Relaxed structures from a DFT study of CH3C(CH2)CH3 adsorbed on Mo(111)

They can include metastable forms and reference structures, such as a clean host or a free molecule. Learned potentials proposed many of the starting structures, and made any amorphous part.

A slab (C4H8Mo84), relaxed in rev-vdW-DF2 with the first 42 atoms held:
96
Lattice="11.7814 0 0 -5.8907 10.203 0 0 0 27.5" pbc="T T F"
Mo 9.257 0.486 6
Mo 1.683 1.943 6
Mo 5.891 3.401 6
Mo -1.683 4.859 6
Mo 2.525 6.316 6
Mo 6.732 7.774 6
Mo -0.841 9.231 6
Mo 6.732 0.972 6.909
Mo -0.841 2.429 6.909
Mo 3.366 3.887 6.909
Mo 7.574 5.344 6.909
Mo 0 6.802 6.909
Mo 4.208 8.26 6.909
Mo -3.366 9.717 6.909
Mo 0 0 7.818
Mo 4.208 1.458 7.818
Mo 8.415 2.915 7.818
Mo 0.842 4.373 7.818
Mo 5.049 5.83 7.818
Mo -2.525 7.288 7.818
Mo 1.683 8.745 7.818
Mo 9.257 0.486 8.727
Mo 1.683 1.943 8.727
Mo 5.891 3.401 8.727
Mo -1.683 4.859 8.727
Mo 2.525 6.316 8.727
Mo 6.732 7.774 8.727
Mo -0.841 9.231 8.727
Mo 6.732 0.972 9.636
Mo -0.841 2.429 9.636
Mo 3.366 3.887 9.636
Mo 7.574 5.344 9.636
Mo 0 6.802 9.636
Mo 4.208 8.26 9.636
Mo -3.366 9.717 9.636
Mo 0 0 10.545
Mo 4.208 1.458 10.545
Mo 8.415 2.915 10.545
Mo 0.842 4.373 10.545
Mo 5.049 5.83 10.545
Mo -2.525 7.288 10.545
Mo 1.683 8.745 10.545
Mo 9.259 0.485 11.467
Mo 1.679 1.943 11.464
Mo 5.892 3.401 11.462
Mo -1.683 4.854 11.469
Mo 2.525 6.315 11.464
Mo 6.731 7.777 11.47
Mo -0.841 9.229 11.466
Mo 6.736 0.967 12.395
Mo -0.853 2.421 12.375
Mo 3.36 3.886 12.388
Mo 7.575 5.333 12.4
Mo 0 6.786 12.397
Mo 4.211 8.261 12.393
Mo -3.368 9.712 12.391
Mo -0.018 0.034 13.314
Mo 4.212 1.453 13.291
Mo 8.424 2.904 13.295
Mo 0.823 4.351 13.305
Mo 5.047 5.829 13.288
Mo -2.529 7.288 13.293
Mo 1.674 8.742 13.291
Mo 1.68 1.942 14.23
Mo 9.245 0.493 14.258
Mo 5.881 3.397 14.258
Mo -1.693 4.841 14.255
Mo 2.523 6.322 14.268
Mo 6.72 7.784 14.277
Mo -0.848 9.22 14.281
Mo 6.744 0.983 15.025
Mo 3.349 3.881 15.013
Mo 7.572 5.329 15.018
Mo 0.001 6.771 15.033
Mo 4.203 8.266 15.02
Mo -3.371 9.732 15.02
Mo -0.854 2.477 15.171
Mo 4.213 1.449 15.74
Mo 5.035 5.826 15.734
Mo -2.547 7.291 15.728
Mo 1.674 8.72 15.736
Mo 8.406 2.872 15.845
Mo 0.888 4.402 15.803
Mo 5.923 10.124 15.768
C -0.234 2.827 17.288
C 10.067 2.635 17.468
H 8.29 4.063 17.592
H 0.381 2.025 17.731
H 10.223 0.472 17.804
H 0.119 3.788 17.762
H -1.904 4.779 17.876
C 9.326 3.84 18.029
H 8.621 1.119 18.142
C 9.698 1.356 18.215
H 9.102 3.696 19.101
H 9.955 1.447 19.289

A slab (C4H8Mo84), relaxed in rev-vdW-DF2 with the first 42 atoms held:
96
Lattice="11.7814 0 0 -5.8907 10.203 0 0 0 27.5" pbc="T T F"
Mo 9.257 0.486 6
Mo 1.683 1.943 6
Mo 5.891 3.401 6
Mo -1.683 4.859 6
Mo 2.525 6.316 6
Mo 6.732 7.774 6
Mo -0.841 9.231 6
Mo 6.732 0.972 6.909
Mo -0.841 2.429 6.909
Mo 3.366 3.887 6.909
Mo 7.574 5.344 6.909
Mo 0 6.802 6.909
Mo 4.208 8.26 6.909
Mo -3.366 9.717 6.909
Mo 0 0 7.818
Mo 4.208 1.458 7.818
Mo 8.415 2.915 7.818
Mo 0.842 4.373 7.818
Mo 5.049 5.83 7.818
Mo -2.525 7.288 7.818
Mo 1.683 8.745 7.818
Mo 9.257 0.486 8.727
Mo 1.683 1.943 8.727
Mo 5.891 3.401 8.727
Mo -1.683 4.859 8.727
Mo 2.525 6.316 8.727
Mo 6.732 7.774 8.727
Mo -0.841 9.231 8.727
Mo 6.732 0.972 9.636
Mo -0.841 2.429 9.636
Mo 3.366 3.887 9.636
Mo 7.574 5.344 9.636
Mo 0 6.802 9.636
Mo 4.208 8.26 9.636
Mo -3.366 9.717 9.636
Mo 0 0 10.545
Mo 4.208 1.458 10.545
Mo 8.415 2.915 10.545
Mo 0.842 4.373 10.545
Mo 5.049 5.83 10.545
Mo -2.525 7.288 10.545
Mo 1.683 8.745 10.545
Mo 9.257 0.488 11.463
Mo 1.684 1.945 11.46
Mo 5.893 3.398 11.469
Mo -1.686 4.857 11.468
Mo 2.523 6.32 11.464
Mo 6.733 7.773 11.466
Mo -0.837 9.236 11.472
Mo 6.735 0.967 12.383
Mo -0.849 2.428 12.388
Mo 3.367 3.878 12.393
Mo 7.572 5.335 12.395
Mo 0.003 6.806 12.398
Mo 4.205 8.258 12.39
Mo -3.36 9.718 12.396
Mo 4.223 1.457 13.3
Mo 8.386 2.882 13.314
Mo 0.836 4.376 13.284
Mo 5.041 5.837 13.294
Mo -2.53 7.286 13.291
Mo 1.68 8.767 13.293
Mo 5.891 10.196 13.289
Mo 9.253 0.479 14.237
Mo 1.665 1.949 14.258
Mo 5.881 3.393 14.259
Mo -1.698 4.849 14.273
Mo 2.518 6.32 14.261
Mo 6.73 7.773 14.281
Mo -0.833 9.237 14.259
Mo -0.849 2.417 15.011
Mo 3.36 3.879 15.016
Mo 7.558 5.331 15.021
Mo 0.002 6.809 15.02
Mo 4.184 8.271 15.026
Mo -3.354 9.727 15.024
Mo 6.694 0.922 15.198
Mo 0.827 4.365 15.731
Mo 5.037 5.839 15.737
Mo -2.529 7.268 15.73
Mo -5.88 10.202 15.737
Mo 4.164 1.469 15.793
Mo 8.483 2.995 15.773
Mo 1.717 8.76 15.835
C 5.818 1.065 17.342
H 0.43 8.307 17.443
C 7.071 0.245 17.477
H 4.924 0.482 17.69
H 8.317 2.029 17.839
H 5.866 2.028 17.878
H 9.171 0.481 18.056
C 0.96 9.072 18.112
C 8.198 0.974 18.191
H 1.9 8.624 18.481
H 0.253 9.122 18.961
H 7.987 1.07 19.275

A slab (C4H8Mo84), relaxed in rev-vdW-DF2 with the first 42 atoms held:
96
Lattice="11.7814 0 0 -5.8907 10.203 0 0 0 27.5" pbc="T T F"
Mo 9.257 0.486 6
Mo 1.683 1.943 6
Mo 5.891 3.401 6
Mo -1.683 4.859 6
Mo 2.525 6.316 6
Mo 6.732 7.774 6
Mo -0.841 9.231 6
Mo 6.732 0.972 6.909
Mo -0.841 2.429 6.909
Mo 3.366 3.887 6.909
Mo 7.574 5.344 6.909
Mo 0 6.802 6.909
Mo 4.208 8.26 6.909
Mo -3.366 9.717 6.909
Mo 0 0 7.818
Mo 4.208 1.458 7.818
Mo 8.415 2.915 7.818
Mo 0.842 4.373 7.818
Mo 5.049 5.83 7.818
Mo -2.525 7.288 7.818
Mo 1.683 8.745 7.818
Mo 9.257 0.486 8.727
Mo 1.683 1.943 8.727
Mo 5.891 3.401 8.727
Mo -1.683 4.859 8.727
Mo 2.525 6.316 8.727
Mo 6.732 7.774 8.727
Mo -0.841 9.231 8.727
Mo 6.732 0.972 9.636
Mo -0.841 2.429 9.636
Mo 3.366 3.887 9.636
Mo 7.574 5.344 9.636
Mo 0 6.802 9.636
Mo 4.208 8.26 9.636
Mo -3.366 9.717 9.636
Mo 0 0 10.545
Mo 4.208 1.458 10.545
Mo 8.415 2.915 10.545
Mo 0.842 4.373 10.545
Mo 5.049 5.83 10.545
Mo -2.525 7.288 10.545
Mo 1.683 8.745 10.545
Mo 9.255 0.485 11.47
Mo 1.682 1.946 11.463
Mo 5.892 3.403 11.466
Mo -1.68 4.862 11.47
Mo 2.525 6.318 11.464
Mo 6.733 7.776 11.461
Mo -0.838 9.229 11.465
Mo 6.731 0.966 12.392
Mo -0.84 2.431 12.402
Mo 3.363 3.885 12.393
Mo 7.581 5.348 12.398
Mo 0.004 6.793 12.375
Mo 4.2 8.258 12.392
Mo -3.367 9.707 12.389
Mo 11.776 0 13.286
Mo 4.2 1.465 13.292
Mo 8.409 2.913 13.292
Mo 0.839 4.388 13.292
Mo 5.05 5.826 13.29
Mo -2.507 7.285 13.305
Mo 1.656 8.714 13.314
Mo 2.514 6.307 14.248
Mo -0.853 9.23 14.232
Mo 9.243 0.471 14.277
Mo 1.679 1.939 14.263
Mo 5.891 3.405 14.282
Mo -1.677 4.863 14.262
Mo 6.716 7.775 14.268
Mo 6.712 0.96 15.017
Mo -0.84 2.438 15.019
Mo 3.339 3.895 15.025
Mo 7.589 5.36 15.034
Mo 4.192 8.25 15.018
Mo -3.368 9.707 15.016
Mo -0.046 6.764 15.17
Mo 4.199 1.466 15.739
Mo 8.403 2.895 15.73
Mo 5.058 5.835 15.736
Mo 5.881 10.193 15.732
Mo 0.867 4.391 15.838
Mo -2.588 7.32 15.803
Mo 1.724 8.814 15.768
C -0.678 7.123 17.285
C 0.253 5.955 17.466
H -0.09 3.693 17.576
H -0.305 8.064 17.726
H -1.683 6.93 17.762
H 2.027 7.203 17.796
H -1.493 4.706 17.906
C -0.401 4.7 18.031
H 2.291 5.502 18.16
C 1.535 6.305 18.217
H -0.136 4.567 19.094
H 1.319 6.499 19.286

A slab (C4H8Mo84), relaxed in rev-vdW-DF2 with the first 42 atoms held:
96
Lattice="11.7814 0 0 -5.8907 10.203 0 0 0 27.5" pbc="T T F"
Mo 9.257 0.486 6
Mo 1.683 1.943 6
Mo 5.891 3.401 6
Mo -1.683 4.859 6
Mo 2.525 6.316 6
Mo 6.732 7.774 6
Mo -0.841 9.231 6
Mo 6.732 0.972 6.909
Mo -0.841 2.429 6.909
Mo 3.366 3.887 6.909
Mo 7.574 5.344 6.909
Mo 0 6.802 6.909
Mo 4.208 8.26 6.909
Mo -3.366 9.717 6.909
Mo 0 0 7.818
Mo 4.208 1.458 7.818
Mo 8.415 2.915 7.818
Mo 0.842 4.373 7.818
Mo 5.049 5.83 7.818
Mo -2.525 7.288 7.818
Mo 1.683 8.745 7.818
Mo 9.257 0.486 8.727
Mo 1.683 1.943 8.727
Mo 5.891 3.401 8.727
Mo -1.683 4.859 8.727
Mo 2.525 6.316 8.727
Mo 6.732 7.774 8.727
Mo -0.841 9.231 8.727
Mo 6.732 0.972 9.636
Mo -0.841 2.429 9.636
Mo 3.366 3.887 9.636
Mo 7.574 5.344 9.636
Mo 0 6.802 9.636
Mo 4.208 8.26 9.636
Mo -3.366 9.717 9.636
Mo 0 0 10.545
Mo 4.208 1.458 10.545
Mo 8.415 2.915 10.545
Mo 0.842 4.373 10.545
Mo 5.049 5.83 10.545
Mo -2.525 7.288 10.545
Mo 1.683 8.745 10.545
Mo 9.258 0.481 11.467
Mo 1.682 1.946 11.469
Mo 5.891 3.396 11.459
Mo -1.684 4.861 11.466
Mo 2.518 6.315 11.463
Mo 6.734 7.776 11.465
Mo -0.845 9.232 11.468
Mo 6.728 0.96 12.387
Mo -0.841 2.426 12.4
Mo 3.356 3.882 12.359
Mo 7.569 5.342 12.393
Mo -0.003 6.796 12.399
Mo 4.206 8.247 12.408
Mo -3.365 9.718 12.407
Mo 5.029 5.815 13.246
Mo 4.19 1.474 13.298
Mo 8.415 2.912 13.285
Mo 0.853 4.368 13.302
Mo -2.539 7.288 13.297
Mo 1.683 8.745 13.292
Mo 5.886 10.194 13.296
Mo 5.889 3.405 14.193
Mo 9.25 0.482 14.283
Mo 1.682 1.946 14.297
Mo -1.685 4.863 14.286
Mo 2.537 6.314 14.274
Mo 6.695 7.748 14.266
Mo -0.857 9.235 14.291
Mo 6.716 0.977 15.015
Mo -0.852 2.424 15.026
Mo 7.542 5.332 15.025
Mo -0.005 6.807 15.022
Mo 4.208 8.23 15.034
Mo -3.37 9.72 15.032
Mo 3.385 3.906 15.082
Mo 8.42 2.892 15.738
Mo 0.767 4.387 15.747
Mo -2.54 7.292 15.741
Mo 1.669 8.748 15.736
Mo 5.886 10.195 15.738
Mo 4.246 1.463 15.775
Mo 5.084 5.663 15.906
C 4.3 3.819 17.285
H 4.725 2.781 17.424
H 4.383 6.747 17.603
C 5.367 4.759 17.805
H 6.951 3.295 17.91
H 3.36 3.88 17.862
C 4.802 6.028 18.397
C 6.562 4.153 18.496
H 7.373 4.887 18.617
H 5.562 6.607 18.937
H 3.917 5.862 19.038
H 6.301 3.756 19.497
